Relaxed structures: P63/mmc C(0001) on P-1 Mg2V2O7(001)

10 cells of C(0001) on 2 of Mg2V2O7(001), with [11-20] along [100]; the film is strained by +1.7% and −1.6% in the plane and +0.2% along its normal. The learned potential PET-MAD placed the film on the substrate, for up to three pairs of terminations. DFT then relaxed up to 6 Å on each side of the interface, with the rest of the substrate held and the rest of the film rigid, and the same atoms of each slab alone.

The interface (C80Mg16O56V16), relaxed in r2SCAN+rVV10:
168
Lattice="4.923 0 0 -1.5686 10.6184 0 0 0 46.08" pbc="T T F"
O 2.635 3.109 6.695
O 1.851 8.419 6.695
O 0.972 0.848 6.963
O 0.188 6.157 6.963
Mg 4.03 4.484 7.273
Mg 3.246 9.793 7.273
V 1.551 2.268 7.652
V 0.766 7.577 7.652
O 0.281 3.264 8.234
O -0.503 8.573 8.234
O 2.878 5.15 8.643
O 2.094 10.459 8.643
O 2.238 2.033 9.318
O 1.454 7.342 9.318
V 3.203 0.669 9.968
V 2.418 5.978 9.968
Mg 0.738 3.04 10.46
Mg -0.047 8.349 10.46
O 4.592 1.285 10.746
O 3.808 6.594 10.746
O 1.476 4.901 10.901
O 0.691 10.211 10.901
O 4.184 3.85 11.732
O 3.4 9.159 11.732
O 1.911 2.145 11.984
O 1.127 7.454 11.984
Mg 0.844 0.385 12.194
Mg 0.059 5.694 12.194
V 3.266 2.856 12.757
V 2.482 8.165 12.757
O 4.317 1.557 13.451
O 3.533 6.866 13.451
O 2.767 3.76 14.032
O 1.983 9.069 14.032
O 0.384 5.254 14.203
O -0.4 10.564 14.203
V 0.088 1.019 15.005
V -0.697 6.328 15.005
Mg 1.562 4.243 15.515
Mg 0.778 9.553 15.515
O 0.874 2.345 15.683
O 0.089 7.654 15.683
O 3.579 0.575 15.935
O 2.794 5.884 15.935
O 0.237 5.246 16.775
O -0.547 10.556 16.775
O 2.942 3.476 17.027
O 2.158 8.785 17.027
Mg 2.254 1.578 17.195
Mg 1.469 6.887 17.195
V 3.728 4.802 17.705
V 2.944 10.112 17.705
O 3.432 0.567 18.507
O 2.647 5.876 18.507
O 1.049 2.061 18.678
O 0.265 7.37 18.678
O -0.501 4.264 19.259
O -1.286 9.573 19.259
V 0.55 2.966 19.953
V -0.234 8.275 19.953
Mg 3.757 0.127 20.515
Mg 2.973 5.437 20.515
O 1.901 3.669 20.731
O 1.115 8.979 20.731
O 4.548 1.968 20.979
O 3.762 7.278 20.979
O 2.341 0.919 21.817
O 1.559 6.228 21.819
O 4.146 4.537 21.976
O 3.36 9.848 21.976
Mg 3.079 2.779 22.246
Mg 2.294 8.089 22.246
V 0.613 5.157 22.755
V -0.173 10.467 22.755
O 1.594 3.802 23.404
O 0.806 9.109 23.401
O 0.931 0.657 24.093
O 0.149 5.969 24.09
O 3.534 2.527 24.49
O 2.744 7.834 24.491
V 2.272 3.535 25.066
V 1.483 8.846 25.065
Mg 4.705 1.318 25.48
Mg 3.92 6.629 25.476
O 2.851 4.948 25.777
O 2.062 10.259 25.773
O 1.175 2.704 26.02
O 0.383 8.022 26.023
C 1.841 0.772 28.929
C 4.302 0.773 28.93
C 0.597 1.48 28.939
C 3.055 1.479 28.933
C 3.009 2.897 28.946
C -0.888 9.267 28.946
C 1.57 9.27 28.95
C 0.326 9.975 28.938
C 2.788 9.971 28.943
C 0.549 2.899 28.957
C 1.764 3.602 28.961
C 4.226 3.602 28.956
C 1.715 5.018 28.963
C 4.175 5.022 28.961
C 0.471 5.724 28.967
C 2.929 5.726 28.96
C 0.413 7.142 28.967
C 2.872 7.147 28.958
C -0.831 7.848 28.959
C 1.625 7.852 28.961
C 0.705 0.098 32.33
C 3.166 0.1 32.324
C 0.658 1.516 32.325
C 3.118 1.519 32.328
C 1.871 2.224 32.326
C 4.335 2.222 32.33
C 1.813 3.641 32.328
C 4.278 3.64 32.331
C 0.569 4.349 32.331
C 3.03 4.343 32.331
C 0.518 5.767 32.333
C 2.98 5.762 32.332
C -0.729 6.471 32.329
C 1.735 6.469 32.336
C -0.779 7.89 32.329
C 1.685 7.886 32.331
C 0.439 8.592 32.33
C 2.898 8.595 32.328
C 0.382 10.011 32.326
C 2.844 10.012 32.328
C 1.764 0.707 35.675
C 4.225 0.707 35.675
C 0.516 1.414 35.675
C 2.977 1.414 35.675
C 0.465 2.83 35.675
C 2.927 2.83 35.675
C 1.679 3.538 35.675
C 4.14 3.538 35.675
C 1.628 4.954 35.675
C 4.09 4.954 35.675
C 0.38 5.661 35.675
C 2.842 5.661 35.675
C 0.33 7.078 35.675
C 2.792 7.078 35.675
C -0.918 7.785 35.675
C 1.544 7.785 35.675
C -0.968 9.201 35.675
C 1.493 9.201 35.675
C 0.245 9.909 35.675
C 2.707 9.909 35.675
C 0.624 0.001 39.188
C 3.085 0.001 39.188
C 0.573 1.418 39.188
C 3.035 1.418 39.188
C 1.787 2.125 39.188
C 4.248 2.125 39.188
C 1.736 3.541 39.188
C 4.198 3.541 39.188
C 0.489 4.249 39.188
C 2.95 4.249 39.188
C 0.438 5.665 39.188
C 2.9 5.665 39.188
C -0.81 6.372 39.188
C 1.652 6.372 39.188
C -0.86 7.789 39.188
C 1.601 7.789 39.188
C 0.353 8.496 39.188
C 2.815 8.496 39.188
C 0.303 9.912 39.188
C 2.764 9.912 39.188

The strained slab of P63/mmc C(0001) alone (C80), relaxed in r2SCAN+rVV10:
80
Lattice="4.923 0 0 -1.5686 10.6184 0 0 0 24" pbc="T T F"
C 1.797 0.73 6.968
C 4.26 0.734 6.966
C 0.552 1.438 6.968
C 3.012 1.436 6.965
C 0.498 2.856 6.968
C 2.958 2.856 6.966
C 1.713 3.561 6.967
C 4.175 3.559 6.967
C 1.66 4.98 6.968
C 4.123 4.979 6.965
C 0.414 5.685 6.966
C 2.877 5.683 6.967
C 0.363 7.105 6.964
C 2.823 7.103 6.969
C -0.884 7.807 6.967
C 1.579 7.809 6.968
C -0.936 9.227 6.968
C 1.528 9.228 6.965
C 0.281 9.929 6.966
C 2.743 9.933 6.967
C 3.189 0.12 10.349
C 3.136 1.538 10.346
C 1.89 2.244 10.348
C 4.35 2.244 10.35
C 1.837 3.662 10.349
C 0.59 4.367 10.347
C 3.052 4.367 10.349
C 0.537 5.786 10.349
C -0.709 6.491 10.348
C -0.761 7.91 10.348
C 2.917 8.614 10.348
C 2.866 10.032 10.348
C 0.726 0.12 10.351
C 0.673 1.538 10.35
C 4.297 3.661 10.351
C 2.998 5.785 10.35
C 1.753 6.49 10.35
C 1.702 7.909 10.351
C 0.456 8.613 10.35
C 0.404 10.032 10.35
C 1.866 0.781 13.737
C 4.327 0.781 13.737
C 0.618 1.488 13.737
C 3.08 1.488 13.737
C 0.568 2.904 13.737
C 3.029 2.904 13.737
C 1.781 3.612 13.737
C 4.243 3.612 13.737
C -0.731 5.028 13.737
C 1.731 5.028 13.737
C 0.483 5.736 13.737
C 2.944 5.736 13.737
C 0.432 7.152 13.737
C 2.894 7.152 13.737
C -0.815 7.859 13.737
C 1.646 7.859 13.737
C -0.866 9.275 13.737
C 1.596 9.275 13.737
C 0.348 9.983 13.737
C 2.809 9.983 13.737
C 0.726 0.075 17.25
C 3.188 0.075 17.25
C 0.676 1.492 17.25
C 3.137 1.492 17.25
C 1.889 2.199 17.25
C 4.351 2.199 17.25
C 1.839 3.616 17.25
C 4.3 3.616 17.25
C 0.591 4.323 17.25
C 3.052 4.323 17.25
C 0.54 5.739 17.25
C 3.002 5.739 17.25
C -0.707 6.447 17.25
C 1.754 6.447 17.25
C -0.758 7.863 17.25
C 1.704 7.863 17.25
C 0.456 8.57 17.25
C 2.917 8.57 17.25
C 0.405 9.987 17.25
C 2.867 9.987 17.25
